Relaxed structures from a DFT study of Ru on Al's site at the 1/2⟨110⟩ edge dislocation in Al (Fm-3m)

They can include metastable forms and reference structures, such as a clean host or a free molecule. Learned potentials proposed many of the starting structures, and made any amorphous part.

The defect in the perfect supercell (Al287Ru), relaxed in PBEsol with the first 48 atoms held:
288
Lattice="22.7141 0 0 11.357 20.8642 0 0 0 9.8355" pbc="T T T"
Al 5.679 6.955 0
Al 8.518 6.955 0
Al 11.357 6.955 0
Al 14.196 6.955 0
Al 9.937 2.318 0.82
Al 18.455 9.273 0.82
Al 21.294 9.273 0.82
Al 24.134 9.273 0.82
Al 21.294 16.228 0.82
Al 8.518 4.637 1.639
Al 11.357 4.637 1.639
Al 19.875 11.591 1.639
Al 22.714 11.591 1.639
Al 9.937 0 2.459
Al 7.098 6.955 2.459
Al 9.937 6.955 2.459
Al 12.777 6.955 2.459
Al 21.294 13.91 2.459
Al 17.036 9.273 3.279
Al 19.875 9.273 3.279
Al 22.714 9.273 3.279
Al 25.553 9.273 3.279
Al 9.937 4.637 4.098
Al 21.294 11.591 4.098
Al 5.679 6.955 4.918
Al 8.518 6.955 4.918
Al 11.357 6.955 4.918
Al 14.196 6.955 4.918
Al 9.937 2.318 5.737
Al 18.455 9.273 5.737
Al 21.294 9.273 5.737
Al 24.134 9.273 5.737
Al 21.294 16.228 5.737
Al 8.518 4.637 6.557
Al 11.357 4.637 6.557
Al 19.875 11.591 6.557
Al 22.714 11.591 6.557
Al 9.937 0 7.377
Al 7.098 6.955 7.377
Al 9.937 6.955 7.377
Al 12.777 6.955 7.377
Al 21.294 13.91 7.377
Al 17.036 9.273 8.196
Al 19.875 9.273 8.196
Al 22.714 9.273 8.196
Al 25.553 9.273 8.196
Al 9.937 4.637 9.016
Al 21.294 11.591 9.016
Al 11.361 0.001 0.004
Al 14.203 0 0.008
Al 17.041 6.95 0.004
Al 19.881 6.95 0.003
Al 22.713 6.953 0.002
Al 25.551 6.951 0
Al 17.029 20.862 0
Al 1.413 2.308 0.82
Al 4.255 2.311 0.82
Al 7.097 2.316 0.82
Al 12.777 2.318 0.822
Al 15.622 2.31 0.826
Al 18.465 2.311 0.822
Al 21.298 2.272 0.818
Al 7.098 9.273 0.821
Al 9.936 9.277 0.817
Al 12.772 9.273 0.821
Al 15.614 9.274 0.82
Al 26.973 9.274 0.819
Al 12.798 16.214 0.828
Al 15.613 16.232 0.818
Al 18.451 16.232 0.814
Al 24.137 16.234 0.821
Al 26.971 16.231 0.824
Al 29.788 16.212 0.833
Al 9.937 16.301 0.773
Al 2.833 4.628 1.64
Al 5.675 4.631 1.638
Al 14.201 4.632 1.639
Al 17.044 4.627 1.643
Al 19.885 4.627 1.642
Al 22.709 4.629 1.642
Al 8.518 11.597 1.633
Al 11.351 11.599 1.633
Al 14.19 11.595 1.637
Al 17.031 11.593 1.638
Al 25.556 11.594 1.638
Al 28.396 11.594 1.638
Al 11.315 18.549 1.572
Al 14.154 18.534 1.623
Al 17.023 18.547 1.638
Al 19.867 18.545 1.637
Al 22.719 18.546 1.641
Al 25.564 18.55 1.647
Al 28.431 18.539 1.631
Al 31.281 18.55 1.578
Al 9.934 13.919 2.449
Al 12.738 20.846 2.44
Al 15.59 20.85 2.445
Al 29.851 20.85 2.446
Al 7.094 0 2.46
Al 12.781 0.003 2.465
Al 21.298 0.005 2.511
Al 18.461 6.949 2.463
Al 24.131 6.95 2.462
Al 4.257 6.954 2.46
Al 15.618 6.953 2.461
Al 21.296 6.953 2.464
Al 12.771 13.91 2.459
Al 15.61 13.909 2.454
Al 18.453 13.912 2.455
Al 24.134 13.914 2.458
Al 26.974 13.911 2.461
Al 29.813 13.91 2.463
Al 26.997 20.854 2.454
Al 11.349 16.248 3.234
Al 31.235 16.248 3.239
Al 2.833 2.309 3.276
Al 5.673 2.312 3.279
Al 8.517 2.315 3.281
Al 11.357 2.316 3.279
Al 14.198 2.31 3.283
Al 17.044 2.31 3.281
Al 19.88 2.312 3.287
Al 22.715 2.313 3.284
Al 5.68 9.275 3.276
Al 8.517 9.276 3.275
Al 11.352 9.276 3.276
Al 14.192 9.274 3.277
Al 14.193 16.231 3.283
Al 17.029 16.231 3.275
Al 19.874 16.228 3.276
Al 22.712 16.227 3.278
Al 25.556 16.231 3.282
Al 28.395 16.229 3.294
Al 4.254 4.633 4.099
Al 7.093 4.631 4.098
Al 12.781 4.632 4.097
Al 15.623 4.633 4.099
Al 18.463 4.634 4.101
Al 21.297 4.627 4.103
Al 24.13 4.635 4.099
Al 7.101 11.593 4.098
Al 9.934 11.601 4.093
Al 12.768 11.594 4.096
Al 15.608 11.595 4.097
Al 18.45 11.596 4.099
Al 24.138 11.597 4.098
Al 26.978 11.595 4.098
Al 12.765 18.546 4.093
Al 15.609 18.544 4.093
Al 18.453 18.546 4.095
Al 21.294 18.546 4.098
Al 24.135 18.547 4.101
Al 26.979 18.549 4.103
Al 29.823 18.546 4.104
Al 32.651 18.546 4.098
Al 2.836 -0.001 4.902
Al 8.519 0.001 4.918
Al 11.357 0 4.921
Al 17.04 6.954 4.92
Al 19.879 6.951 4.92
Al 22.715 6.952 4.921
Al 25.552 6.953 4.921
Al 8.517 13.915 4.913
Al 11.352 13.916 4.91
Al 14.188 13.918 4.916
Al 17.033 13.918 4.913
Al 19.875 13.912 4.917
Al 22.714 13.913 4.916
Al 25.558 13.916 4.918
Al 28.399 13.918 4.921
Al 17.033 20.862 4.915
Al 25.559 20.861 4.922
Al 28.395 20.861 4.914
Al 11.353 20.844 4.957
Al 31.239 20.845 4.962
Al 1.418 2.318 5.733
Al 4.257 2.317 5.736
Al 7.097 2.314 5.738
Al 12.779 2.315 5.741
Al 15.621 2.319 5.742
Al 18.461 2.318 5.738
Al 21.297 2.309 5.748
Al 7.101 9.278 5.735
Al 9.936 9.275 5.733
Al 12.771 9.279 5.734
Al 15.614 9.275 5.736
Al 26.975 9.274 5.736
Al 9.934 16.223 5.685
Al 12.738 16.242 5.75
Al 15.591 16.238 5.743
Al 18.45 16.225 5.731
Al 24.137 16.228 5.736
Al 26.999 16.242 5.752
Al 29.85 16.247 5.756
Al 17.024 18.542 6.549
Al 2.835 4.634 6.558
Al 5.676 4.634 6.559
Al 14.201 4.635 6.559
Al 17.042 4.633 6.559
Al 19.88 4.629 6.564
Al 22.713 4.631 6.563
Al 8.523 11.599 6.554
Al 11.347 11.601 6.554
Al 14.187 11.6 6.554
Al 17.031 11.596 6.557
Al 25.557 11.597 6.558
Al 28.399 11.6 6.557
Al 11.307 18.541 6.618
Al 19.869 18.546 6.555
Al 22.721 18.547 6.559
Al 25.565 18.546 6.559
Al 31.273 18.543 6.624
Al 14.157 18.553 6.565
Al 28.434 18.558 6.573
Al 1.443 0.016 7.363
Al 18.434 0.014 7.368
Al 4.258 6.954 7.377
Al 15.618 6.954 7.376
Al 18.46 6.955 7.376
Al 21.296 6.951 7.379
Al 24.134 6.955 7.375
Al 12.767 13.917 7.374
Al 15.609 13.918 7.37
Al 18.454 13.91 7.375
Al 24.134 13.912 7.376
Al 26.977 13.917 7.377
Al 29.818 13.92 7.377
Al 9.933 13.957 7.378
Al 32.652 20.791 7.423
Al 15.617 20.861 7.373
Al 18.451 20.858 7.375
Al 24.137 20.86 7.382
Al 26.975 20.86 7.378
Al 2.84 2.318 8.199
Al 5.675 2.312 8.199
Al 8.516 2.317 8.198
Al 11.358 2.316 8.199
Al 14.202 2.315 8.205
Al 17.035 2.318 8.2
Al 19.884 2.275 8.198
Al 22.709 2.275 8.2
Al 5.681 9.277 8.197
Al 8.519 9.276 8.195
Al 11.351 9.277 8.193
Al 14.191 9.278 8.193
Al 14.158 16.244 8.202
Al 17.028 16.228 8.188
Al 19.87 16.227 8.192
Al 22.717 16.231 8.198
Al 25.559 16.23 8.196
Al 28.429 16.247 8.205
Al 11.31 16.292 8.215
Al 31.275 16.298 8.214
Al 4.257 4.634 9.019
Al 7.097 4.636 9.016
Al 12.778 4.636 9.017
Al 15.619 4.636 9.021
Al 18.465 4.628 9.015
Al 21.297 4.607 9.02
Al 24.126 4.629 9.013
Al 7.105 11.599 9.019
Al 9.934 11.622 9.012
Al 12.766 11.6 9.017
Al 15.613 11.592 9.011
Al 18.454 11.592 9.015
Al 24.135 11.592 9.015
Al 26.975 11.594 9.013
Al 12.691 18.546 9.019
Al 15.603 18.546 9.012
Al 18.446 18.546 9.011
Al 21.294 18.546 9.016
Al 24.143 18.547 9.021
Al 26.985 18.546 9.02
Al 29.897 18.546 9.013
Ru 32.652 18.545 9.016
Al 14.197 13.91 9.832
Al 17.029 13.913 9.827
Al 19.873 13.912 9.833
Al 22.715 13.912 9.834
Al 25.556 13.916 9.833
Al 28.391 13.91 9.833
Al 8.522 13.953 9.832
Al 11.348 13.953 9.834
Al 14.159 20.845 9.827
Al 28.43 20.848 9.83
Al 31.279 20.799 9.817
Al 34.028 20.794 9.817
Al 19.871 20.861 9.834
